Relaxed structures: LaSr on amorphous Al2O3

The learned potential PET-MAD made the oxide and the electrode by melting and quenching. DFT then relaxed the atoms toward forces of 0.1 eV/Å.

A periodic stack of oxide and electrode (Al58La13O87Sr13), relaxed in r2SCAN:
171
Lattice="10.5 0 0 0 10.5 0 0 0 26.403" pbc="T T T"
O 7.357 8.716 0.004
Al 3.338 6.163 0.332
Al 0.947 0.759 0.494
O 6.848 3.651 0.516
O 4.101 4.413 0.645
O 4.623 1.616 0.717
O 9.622 4.881 0.688
O 6.779 6.121 0.709
Al 6.402 1.984 0.801
Al 3.382 2.86 0.906
O 2.296 10.1 0.867
Al 4.099 10.394 0.873
O 1.703 6.191 1.231
Al 6.162 7.773 1.218
Al 1.641 8.12 1.201
O 10.281 8.224 1.327
Al 7.94 4.932 1.442
O 4.471 7.102 1.494
O 5.499 9.653 1.642
O 0.259 1.34 1.996
Al 0.202 5.672 2.085
O 6.727 1.501 2.47
O 2.811 2.754 2.568
O 8.948 6.261 2.558
O 8.6 9.873 2.694
O 6.959 7.942 2.785
Al 6.79 10.197 2.812
O 2.406 8.248 2.879
Al 1.089 2.573 3.009
Al 8.807 8.075 2.968
O 0.467 4.195 3.076
O 7.702 4.18 3.059
Al 3.766 7.019 3.133
Al 9.889 0.505 3.422
O 3.501 5.397 3.59
Al 7.136 2.681 3.843
O 0.65 6.571 3.778
Al 3.603 3.733 3.91
O 8.708 1.7 4.097
Al 8.319 5.571 4.141
Al 1.228 8.165 4.209
O 0.782 1.513 4.362
O 5.112 2.855 4.443
O 0.034 9.498 4.403
O 6.288 9.82 4.422
O 4.631 7.67 4.553
Al 6.463 7.798 4.583
Al 0.821 5.033 4.737
O 8.454 7.541 4.705
O 6.67 5.871 4.844
O 2.177 3.653 5.066
O 9.545 4.979 5.292
O 7.55 3.236 5.679
Al 9.055 2.167 5.764
O 1.973 8.006 5.791
Al 1.554 2.033 5.895
Al 3.737 7.97 6.069
Al 5.89 9.991 6.111
Al 5.012 2.394 6.202
Al 10.344 9.943 6.232
Al 6.77 4.813 6.267
O 6.735 8.434 6.42
O 4.156 9.646 6.421
O 0.036 2.909 6.498
O 1.078 5.614 6.534
Al 8.277 7.542 6.528
O 1.345 0.315 6.622
O 9.053 0.587 6.581
O 3.295 1.915 6.672
O 6.041 1.095 6.763
O 5.326 4.016 6.933
O 9.896 8.295 6.928
Al 10.049 4.597 7.111
O 7.709 5.998 7.26
Al 1.042 7.323 7.331
O 3.909 6.866 7.407
Al 2.957 0.104 7.452
La 3.194 4.737 7.656
Sr 7.652 1.333 8.626
Sr 7.161 5.625 9.659
La 3.473 7.812 9.677
Sr 10.422 8.676 10.287
Sr 3.154 1.212 10.569
Sr 0.305 4.632 10.579
La 3.795 4.947 11.777
Sr 6.615 9.445 11.901
La 6.321 2.602 12.639
La 9.951 1.505 12.968
La 2.412 9.048 13.438
La 8.659 5.159 13.746
La 5.623 6.404 13.683
La 1.845 5.944 14.016
La 9.43 8.206 14.137
La 2.297 2.249 14.222
La 8.204 1.682 15.626
La 5.324 3.7 15.669
Sr 5.159 10.027 15.766
Sr 0.377 3.983 17.208
Sr 0.6 9.912 17.239
Sr 7.595 6.467 17.362
Sr 3.258 6.384 17.845
Al 6.999 2.914 18.382
Sr 3.616 2.083 18.832
O 1.003 2.453 19.115
O 4.036 8.427 19.08
O 1.281 5.12 19.329
Al 9.824 1.814 19.438
Sr 7.124 10.259 19.403
O 7.078 7.517 19.521
O 1.194 9.187 19.457
O 9.564 0.07 19.578
O 5.993 2.36 19.836
O 4.67 5.987 19.983
Al 5.358 7.627 20.006
Al 2.731 8.902 20.154
O 9.903 7.344 20.397
Al 1.094 3.631 20.522
Al 0.832 6.333 20.5
Al 10.211 9.215 20.538
Al 8.149 7.314 20.946
O 2.893 3.426 21.038
O 2.25 7.353 21.005
Al 4.139 4.817 21.103
O 10.169 2.454 21.199
O 5.592 8.947 21.16
O 7.519 0.994 21.541
O 8.476 8.98 21.507
O 3.057 10.075 21.503
Al 6.26 2.356 21.6
O 0.643 5.023 21.745
O 5.128 3.737 22.117
O 7.622 6.141 22.054
O 0.424 9.576 22.188
O 4.894 1.221 22.322
Al 8.858 2.013 22.269
Al 4.793 9.837 22.405
Al 3.684 2.528 22.528
O 7.671 3.269 22.501
O 3.716 5.718 22.602
Al 7.779 10.099 22.635
Al 1.807 0.085 22.667
Al 2.831 7.192 22.66
O 2.078 1.759 23.158
Al 7.674 4.901 23.234
Al 0.387 5.452 23.414
O 3.841 8.465 23.372
O 1.214 7.05 23.468
O 8.898 0.711 23.568
O 6.365 9.778 23.628
Al 0.389 8.635 23.753
Al 4.634 4.874 23.864
O 3.636 3.398 24.142
O 9.259 5.106 24.09
O 1.744 9.745 24.286
O 6.337 4.755 24.417
Al 2.014 2.869 24.615
O 1.064 4.365 24.676
O 9.555 8.307 24.731
Al 3.196 8.936 24.958
Al 8.866 1.104 25.302
O 4.404 5.968 25.284
O 9.697 2.556 25.433
Al 6.364 9.853 25.397
Al 9.926 4.223 25.516
O 4.576 9.802 25.643
O 7.158 0.919 25.925
O 2.587 7.783 26.091
O 9.937 0.005 26.209
Al 5.763 4.967 26.189
O 2.007 2.18 26.27
Al 9.238 8.815 26.349

A periodic stack of oxide and electrode (Al58La13O87Sr13), relaxed in r2SCAN:
171
Lattice="10.5 0 0 0 10.5 0 0 0 27.1161" pbc="T T T"
O 4.974 2.327 0.198
O 10.494 7.211 0.212
O 6.17 10.218 0.329
O 4.305 5.176 0.428
Al 6.056 8.529 0.446
O 7.179 3.997 0.5
O 0.621 1.44 0.711
Al 0.939 3.21 0.748
O 7.771 7.989 0.796
Al 5.505 3.918 0.868
Al 5.924 1.139 1.213
Al 2.74 5.053 1.263
O 0.608 9.404 1.304
O 4.822 8.031 1.534
Al 8.267 3.297 1.622
O 10.037 3.81 1.653
O 2.451 3.374 1.801
O 7.597 1.6 1.951
Al 0.555 7.707 1.972
O 1.846 6.335 2.096
Al 0.848 0.395 2.187
Al 7.93 7.607 2.51
O 4.819 1.179 2.619
O 5.341 3.905 2.642
O 9.505 6.819 2.611
O 2.422 0.692 2.873
Al 3.328 2.337 2.953
Al 9.799 5.071 2.995
O 8.185 4.332 3.105
Al 4.904 7.397 3.107
Al 8.223 0.48 3.203
O 6.563 6.639 3.151
O 10.015 0.611 3.324
O 7.78 9.179 3.38
Al 6.55 4.843 3.528
Al 3.957 10.396 3.483
O 3.891 6.121 3.813
O 1.128 7.991 3.798
Al 2.025 6.377 3.93
O 4.494 8.825 4.125
O 0.531 5.257 4.247
O 2.808 3.004 4.562
O 8.085 0.963 4.9
O 3.908 0.728 5.026
Al 9.954 0.684 5.182
Al 7.755 8.948 5.214
O 6.673 4.791 5.256
Al 0.475 8.625 5.325
O 9.42 9.44 5.542
O 1.142 10.282 5.539
Al 4.058 5.743 5.643
O 10.438 2.313 5.716
O 2.329 6.173 5.707
Al 4.059 2.414 5.839
Al 1.553 2.992 5.899
O 7.833 7.418 6.019
Al 4.878 8.81 5.965
O 6.381 9.749 5.968
Al 0.494 5.682 6.071
Al 2.691 0.207 6.172
O 4.422 4.144 6.315
O 5.642 2.018 6.439
Al 7.669 5.765 6.417
O 4.802 7.12 6.396
Al 7.141 1.01 6.505
O 9.304 5.057 6.451
O 0.383 7.423 6.609
Al 6.26 3.703 6.688
O 2.594 1.85 6.883
O 3.534 9.432 6.942
O 7.842 2.727 6.984
O 1.148 4.292 6.985
Al 9.551 3.311 7.103
O 6.746 5.055 7.768
Sr 2.627 7.541 8.014
Sr 9.085 8.461 8.098
Sr 1.625 1.093 9.227
Sr 8.153 2.064 9.596
Sr 0.755 4.627 9.583
Sr 5.8 5.509 9.89
Sr 5.926 9.534 10.982
La 9.87 9.59 11.84
La 8.971 6.131 12.276
La 2.44 8.497 12.281
La 2.559 1.99 12.536
La 2.763 5.392 12.802
La 6.031 2.729 13.016
La 9.952 2.809 13.161
La 4.325 0.023 14.247
La 7.978 0.107 14.38
La 6.266 7.289 14.442
La 10.408 7.003 14.84
La 1.044 0.011 14.955
La 3.075 7.699 15.906
Sr 3.354 3.54 16.056
Sr 7.608 3.949 16.077
Sr 5.954 0.049 17.656
Sr 10.151 8.474 18.587
Sr 0.078 4.524 18.846
Al 7.334 3.095 19.246
Sr 6.276 6.321 19.458
O 4.241 7.54 20.094
O 5.898 10.029 20.073
O 8.841 3.343 20.163
O 1.49 7.718 20.196
O 2.181 5.027 20.279
O 6.186 2.364 20.559
Al 2.817 6.621 20.568
O 0.855 2.502 20.785
Al 4.568 9.137 20.786
O 9.064 8.434 20.911
O 3.046 10.12 20.877
O 0.499 10.418 20.897
Al 6.707 0.743 21.046
O 3.3 2.469 21.069
Al 9.193 6.652 21.078
O 8.49 0.838 21.206
Al 1.624 9.103 21.168
Al 2.042 1.117 21.251
Al 9.624 2.303 21.285
Al 2.038 3.711 21.36
O 5.208 4.852 21.39
Al 4.874 3.143 21.479
O 7.642 6.024 21.541
Al 9.431 9.914 21.671
O 2.857 6.717 22.435
Al 6.537 5.17 22.529
O 4.927 8.736 22.458
O 6.063 0.683 22.669
O 10.133 6.38 22.651
O 1.275 8.764 22.87
O 1.756 0.949 23.03
O 9.955 2.57 23.02
O 1.956 3.823 23.144
Al 1.231 7.023 23.129
O 4.712 3.093 23.31
O 7.144 3.628 23.31
Al 4.298 7.273 23.401
O 9.521 10.028 23.45
O 5.993 6.539 23.617
Al 5.307 9.909 23.827
Al 6.111 2.043 23.877
Al 0.782 10.185 23.94
Al 1.161 2.345 24.015
Al 8.649 3.073 24.11
Al 3.424 3.949 24.199
Al 9.655 5.952 24.351
O 6.921 9.269 24.495
O 7.768 1.59 24.673
O 3.847 5.614 24.718
O 4.051 8.646 24.662
O 5.024 0.91 24.845
O 0.837 6.463 24.763
Al 6.873 7.511 24.787
Al 8.336 10.396 24.761
O 9.373 4.385 24.943
O 0.375 1.167 25.133
O 8.567 7.154 25.202
O 2.773 2.68 25.288
O 1.224 9.333 25.471
Al 2.895 9.039 25.968
Al 3.896 1.475 26.081
Al 4.297 6.393 26.246
O 5.81 7.332 26.215
O 9.226 9.801 26.234
Al 1.266 6.412 26.432
Al 0.417 0.071 26.589
O 2.801 7.326 26.618
O 3.121 0.071 26.738
Al 9.088 8.072 26.703
O 1.53 4.766 27.058

A periodic stack of oxide and electrode (Al58La13O87Sr13), relaxed in r2SCAN:
171
Lattice="10.5 0 0 0 10.5 0 0 0 27.068" pbc="T T T"
O 1.797 1.591 0.018
Al 1.552 8.575 0.096
O 4.558 3.067 0.244
O 7.984 9.967 0.177
Al 3.687 1.529 0.258
O 5.664 7.863 0.531
Al 9.313 5.579 0.594
O 5.021 0.254 0.663
Al 2.123 5.941 0.692
O 8.771 3.855 0.798
Al 4.359 9.094 0.838
Al 6.124 3.512 0.888
Al 9.713 9.947 0.915
Al 6.725 0.343 1.075
O 7.098 2.053 1.172
O 8.177 6.691 1.153
O 9.828 1.142 1.28
O 0.432 5.518 1.278
O 1.167 9.806 1.429
O 2.57 7.521 1.494
Al 1.207 1.295 1.704
Al 6.58 6.75 1.703
O 5.747 5.096 1.81
Al 8.811 2.455 1.951
O 3.016 1.703 2.164
O 2.631 4.962 2.294
O 9.534 8.952 2.368
O 0.373 2.905 2.602
O 4.102 9.28 2.623
Al 0.922 4.601 2.739
O 6.835 10.069 2.734
Al 4.286 5.143 2.882
Al 3.148 7.871 3.115
Al 0.606 9.4 3.131
Al 8.051 8.856 3.29
O 6.942 7.448 3.365
O 0.875 0.57 3.517
O 8.122 2.387 3.563
Al 3.658 2.311 3.7
O 4.384 6.73 3.655
Al 5.28 10.056 3.719
O 1.657 8.263 4.046
O 5.133 1.304 4.094
O 4.529 3.883 4.079
Al 0.62 2.131 4.228
O 0.33 4.911 4.331
Al 6.834 1.953 4.659
O 2.195 2.832 4.696
O 9.039 9.288 4.727
Al 5.873 7.324 4.846
O 5.275 8.975 5.082
O 10.095 1.703 5.587
Al 9.033 0.294 5.746
O 7.354 0.652 5.717
Al 1.436 7.598 5.732
Al 5.087 4.246 5.816
O 6.489 3.163 5.933
Al 2.188 4.341 5.878
Al 10.042 5.257 5.857
O 5.691 5.901 5.919
O 2.324 6.117 5.98
O 10.248 7.033 5.978
O 7.37 7.693 6.194
Al 9.024 8.247 6.226
O 8.436 5.087 6.514
O 3.657 3.846 6.73
O 0.622 4.026 6.747
O 1.674 8.77 6.992
O 9.528 9.732 7.118
Al 10.441 2.433 7.186
Al 7.656 3.646 7.246
Al 6.974 6.236 7.305
Sr 6.166 9.737 7.386
O 8.861 2.574 7.902
O 0.913 1.227 7.994
Al 0.725 9.847 8.116
O 6.597 4.653 8.212
Sr 3.068 7.109 8.362
Sr 3.163 2.26 8.603
Sr 9.618 1.594 10.187
La 6.17 5.214 10.47
Sr 9.549 7.929 10.862
La 5.622 8.441 11.448
Sr 5.906 1.641 11.668
La 2.404 10.04 11.825
La 2.656 6.68 12.154
La 2.492 3.267 12.362
La 9.217 4.386 13.238
La 8.858 0.692 14.132
La 5.423 4.691 14.322
La 7.73 7.594 14.397
La 1.201 1.852 14.802
La 1.1 5.405 14.971
La 0.721 8.624 14.997
La 4.178 7.545 15.123
Sr 4.87 0.738 15.301
Sr 8.737 3.689 17.11
Sr 3.27 4.454 17.908
Al 0.257 7.195 17.969
Sr 7.45 7.114 18.544
O 9.637 5.877 18.631
Sr 3.288 8.763 18.651
Sr 0.489 0.811 18.892
Sr 6.547 0.84 19.268
O 9.931 2.965 19.335
O 0.823 8.295 19.375
O 1.529 4.993 19.726
Al 10.297 4.676 19.752
O 8.866 0.651 20.283
O 3.991 4.111 20.297
O 2.402 1.267 20.525
O 8.05 8.286 20.736
Al 8.894 2.509 20.824
O 6.591 5.918 20.758
Al 3.087 2.773 21.086
Al 1.102 8.331 21.097
O 9.31 4.498 21.209
Al 2.351 5.458 21.184
Al 3.774 0.247 21.331
Al 5.082 5.105 21.259
O 2.784 8.901 21.284
Al 8.764 9.761 21.355
O 3.86 6.343 21.692
Al 7.637 4.663 21.769
Al 7.076 7.326 21.825
O 1.187 6.704 21.854
O 10.431 9.352 22.046
O 4.19 1.987 22.187
O 2.204 3.921 22.152
O 5.981 4.14 22.485
Al 3.925 8.085 22.484
O 5.744 8.204 22.526
O 9.436 2.051 22.608
O 7.624 10.223 22.634
O 7.851 6.171 22.952
O 4.164 10.065 23.041
Al 5.325 2.679 23.325
Al 5.963 9.941 23.354
Al 0.762 6.253 23.503
Al 8.218 1.17 23.723
O 10.107 4.965 23.742
Al 10.108 3.205 23.813
O 6.413 1.399 23.888
Al 2.549 3.85 23.889
Al 0.096 9.393 23.861
O 10.235 7.59 24.114
O 3.192 7.998 24.135
O 2.222 5.542 24.163
O 1.268 2.708 24.43
Al 8.817 6.402 24.435
O 4.209 3.593 24.461
O 1.502 10.204 24.547
O 9.179 10.277 24.58
Al 3.596 9.725 24.843
O 8.791 2.647 24.933
O 5.506 9.274 25.033
Al 1.834 1.258 25.348
O 4.974 6.306 25.345
Al 3.103 6.602 25.307
O 7.74 7.71 25.293
O 3.578 0.982 25.478
Al 5.981 7.704 25.729
Al 8.658 9.12 25.832
O 8.972 5.399 25.914
Al 4.726 4.476 25.966
Al 8.223 3.797 26.118
O 6.515 4.143 26.307
O 1.634 7.021 26.328
O 3.234 5.205 26.613
O 10.259 8.934 26.631
O 3.171 9.152 26.601
